Relaxed structures from a DFT study of Si substituting for Sc at the Σ5 (210)[001] symmetric tilt grain boundary in L12 Al3Sc

They can include metastable forms and reference structures, such as a clean host or a free molecule. Learned potentials proposed many of the starting structures, and made any amorphous part.

A bicrystal and its third vector (Al126Sc41Si), relaxed in r2SCAN:
168
Lattice="12.2598 0 0 0 9.1379 -0.0057 0 -0.0165 26.3921" pbc="T T T"
Al 2.044 1.536 0.21
Al 6.129 1.536 0.212
Al 10.214 1.536 0.21
Sc -0.001 8.472 0.864
Sc 4.089 8.476 0.862
Sc 8.169 8.476 0.862
Al 2.047 4.009 1.26
Al 6.129 4.009 1.263
Al 10.211 4.009 1.26
Al -0.001 2.272 1.92
Al 4.086 2.269 1.928
Al 8.172 2.269 1.928
Al 2.046 6.926 2.248
Al 10.212 6.926 2.248
Al 6.129 6.928 2.253
Al 2.045 0.461 2.858
Al 6.129 0.463 2.863
Al 10.213 0.461 2.858
Sc -0.001 5.029 2.962
Sc 4.09 5.029 2.968
Sc 8.168 5.029 2.968
Al -0.001 7.799 3.817
Al 4.085 7.799 3.825
Al 8.173 7.799 3.825
Al 2.044 3.203 3.876
Al 6.129 3.202 3.887
Al 10.214 3.203 3.876
Sc -0.001 1.391 4.729
Sc 4.078 1.387 4.753
Sc 8.18 1.387 4.753
Al 2.048 5.931 4.8
Al 6.129 5.926 4.813
Al 10.21 5.931 4.8
Al 2.035 8.687 5.648
Al 6.129 8.697 5.649
Al 10.223 8.687 5.648
Al -0.001 4.114 5.686
Al 4.085 4.117 5.704
Al 8.173 4.117 5.704
Al 2.032 2.289 6.6
Al 6.129 2.293 6.605
Al 10.226 2.289 6.6
Sc -0.001 6.861 6.563
Sc 4.089 6.86 6.592
Sc 8.169 6.86 6.592
Al 4.078 0.463 7.502
Al 8.18 0.463 7.502
Al 2.034 5.045 7.535
Al 10.224 5.045 7.535
Al -0.001 0.442 7.552
Al 6.129 5.027 7.564
Sc -0.001 3.209 8.414
Al 2.001 7.809 8.41
Al 6.129 7.784 8.383
Al 10.257 7.809 8.41
Sc 4.066 3.204 8.462
Sc 8.192 3.204 8.462
Al 1.99 1.348 9.31
Al 10.268 1.348 9.31
Al 6.129 1.391 9.316
Al -0.001 5.991 9.314
Al 4.094 5.931 9.362
Al 8.164 5.931 9.362
Sc 4.104 8.689 10.225
Sc 8.154 8.689 10.225
Al 2.007 4.139 10.323
Al 6.129 4.1 10.336
Al 10.25 4.139 10.323
Al 2.025 6.839 10.914
Al 6.129 6.76 10.945
Al 10.233 6.839 10.914
Al -0.001 2.326 11.185
Al 4.073 2.29 11.268
Al 8.185 2.29 11.268
Al 1.95 0.48 11.826
Al 10.308 0.48 11.826
Al 6.129 0.577 11.936
Si -0.001 7.958 12.012
Sc -0.001 5.203 12.305
Sc 4.061 5.197 12.308
Sc 8.197 5.197 12.308
Al 1.996 2.963 12.98
Al 6.129 3.036 12.972
Al 10.262 2.963 12.98
Al 6.129 7.604 13.4
Al 2.125 7.586 13.466
Al 10.133 7.586 13.466
Sc 4.065 0.656 14.048
Sc 8.193 0.656 14.048
Sc -0.001 0.652 14.106
Al 2.051 5.105 14.45
Al 6.129 5.125 14.439
Al 10.206 5.105 14.45
Al -0.001 6.835 15.141
Al 4.109 6.85 15.143
Al 8.149 6.85 15.143
Al 6.129 2.199 15.435
Al 2.045 2.198 15.454
Al 10.213 2.198 15.454
Al 2.039 8.658 16.063
Al 6.129 8.676 16.061
Al 10.219 8.658 16.063
Sc -0.001 4.085 16.156
Sc 4.088 4.098 16.16
Sc 8.17 4.098 16.16
Al -0.001 1.321 17.04
Al 4.089 1.324 17.018
Al 8.169 1.324 17.018
Al 2.037 5.916 17.075
Al 6.129 5.925 17.071
Al 10.221 5.916 17.075
Sc 4.083 7.733 17.941
Sc 8.175 7.733 17.941
Al 2.041 3.194 18.007
Al 6.129 3.194 17.998
Al 10.217 3.194 18.007
Sc -0.001 7.728 17.954
Al 2.044 0.433 18.846
Al 6.129 0.435 18.837
Al 10.214 0.433 18.846
Al -0.001 4.996 18.899
Al 4.084 5.003 18.896
Al 8.174 5.003 18.896
Sc -0.001 2.258 19.802
Sc 4.087 2.263 19.792
Sc 8.171 2.263 19.792
Al 2.041 6.826 19.796
Al 6.129 6.831 19.791
Al 10.217 6.826 19.796
Al 6.129 4.088 20.746
Al -0.001 8.652 20.698
Al 4.087 8.658 20.692
Al 8.17 8.658 20.692
Al 2.042 4.088 20.751
Al 10.216 4.088 20.751
Al 2.044 1.328 21.585
Al 6.129 1.328 21.581
Al 10.214 1.328 21.585
Sc 4.087 5.926 21.649
Sc 8.171 5.926 21.649
Sc -0.001 5.925 21.65
Al 2.042 7.738 22.512
Al 6.129 7.742 22.508
Al 10.216 7.738 22.512
Al -0.001 3.194 22.569
Al 4.085 3.195 22.564
Al 8.173 3.195 22.564
Sc -0.001 0.424 23.426
Sc 4.086 0.424 23.425
Sc 8.172 0.424 23.425
Al 2.043 4.997 23.532
Al 6.129 4.999 23.53
Al 10.215 4.997 23.532
Al 2.043 2.324 24.14
Al 6.129 2.324 24.139
Al 10.215 2.324 24.14
Al -0.001 6.806 24.465
Al 4.086 6.805 24.464
Al 8.172 6.805 24.464
Al 2.042 8.544 25.13
Al 6.129 8.547 25.127
Al 10.216 8.544 25.13
Sc -0.001 3.87 25.528
Sc 4.09 3.877 25.522
Sc 8.168 3.877 25.522
Al 2.042 6.071 26.177
Al 6.129 6.072 26.181
Al 10.216 6.071 26.177
